Relaxed point defects in TiAl4C4 (P-3m1)

Each is one defect in a periodic cell, named by the atoms that it adds and removes. Nearby atoms may have rearranged, and its site needn't be the most stable one. Unless it was free, the lattice is the bulk crystal's, which may come from another functional.

One Al vacancy (Al35C36Ti9), relaxed in r2SCAN:
80
Lattice="-9.85 0 0 4.925 -8.5303 0 14.775 -8.5303 10.7291" pbc="T T T"
Ti 1.639 -2.88 -0.001
Ti -6.463 -0.035 0.024
Ti 0.092 -5.685 0.06
Ti -3.256 -5.428 0.061
Ti -0.056 -0.129 0.1
C 3.328 -9.463 1.244
C 6.564 -9.441 1.246
C 0.016 -9.447 1.255
C -1.64 -6.626 1.255
C 1.623 -6.629 1.26
C 4.924 -6.607 1.314
C -3.234 -3.788 1.31
C 0.038 -3.792 1.281
C 3.3 -3.766 1.297
Al -3.239 -7.567 2.122
Al 3.205 -7.574 2.121
Al -0.016 -7.547 2.189
Al -4.915 -4.653 2.19
Al -1.589 -4.742 2.196
Al 1.675 -4.734 2.18
Al -6.582 -1.887 2.175
Al -3.256 -1.907 2.16
Al 0.047 -1.927 2.19
Al 4.896 -6.655 4.003
C 1.626 -10.444 4.085
C 4.933 -10.436 4.108
C 8.203 -10.423 4.104
C -0.028 -7.58 4.112
C 3.253 -7.6 4.102
C 6.538 -7.577 4.129
C -1.641 -4.744 4.125
C 1.644 -4.735 4.109
C 4.915 -4.768 4.151
Al -0.004 -9.477 4.436
Al 3.279 -9.521 4.419
Al 6.562 -9.478 4.444
Al 1.604 -6.618 4.43
Al 0 -3.801 4.448
Al -1.666 -6.63 4.45
Al -3.283 -3.808 4.45
Al 3.276 -3.788 4.454
Al 3.218 -7.626 6.191
Al 6.562 -13.269 6.287
Al 9.833 -13.325 6.304
Al 13.129 -13.271 6.31
Al 4.923 -10.439 6.282
Al 8.207 -10.426 6.288
Al 11.471 -10.449 6.275
Al 6.523 -7.58 6.309
Al 9.822 -7.583 6.285
C 11.462 -12.358 6.629
C 4.923 -12.328 6.638
C 8.216 -12.34 6.628
C 3.272 -9.502 6.584
C 6.552 -9.47 6.642
C 9.846 -9.478 6.603
C 1.627 -6.637 6.607
C 8.162 -6.638 6.663
C 4.842 -6.701 7.073
C 4.281 -7.055 8.205
Al 16.396 -15.105 8.536
Al 9.863 -9.461 8.521
Al 13.148 -9.54 8.509
Al 13.205 -15.14 8.598
Al 8.224 -12.295 8.558
Al 11.473 -12.296 8.563
Al 14.774 -12.323 8.569
Al 6.605 -9.538 8.575
C 3.512 -7.503 9.216
C 11.507 -10.367 9.441
C 6.603 -13.25 9.465
C 13.105 -13.248 9.472
C 4.936 -10.412 9.459
C 8.24 -10.407 9.452
C 9.905 -7.58 9.462
C 9.875 -13.11 9.608
Ti 8.376 -14.057 10.71
Ti 13.174 -11.355 10.72
Ti 9.807 -11.307 10.688
Ti 11.353 -8.579 10.726
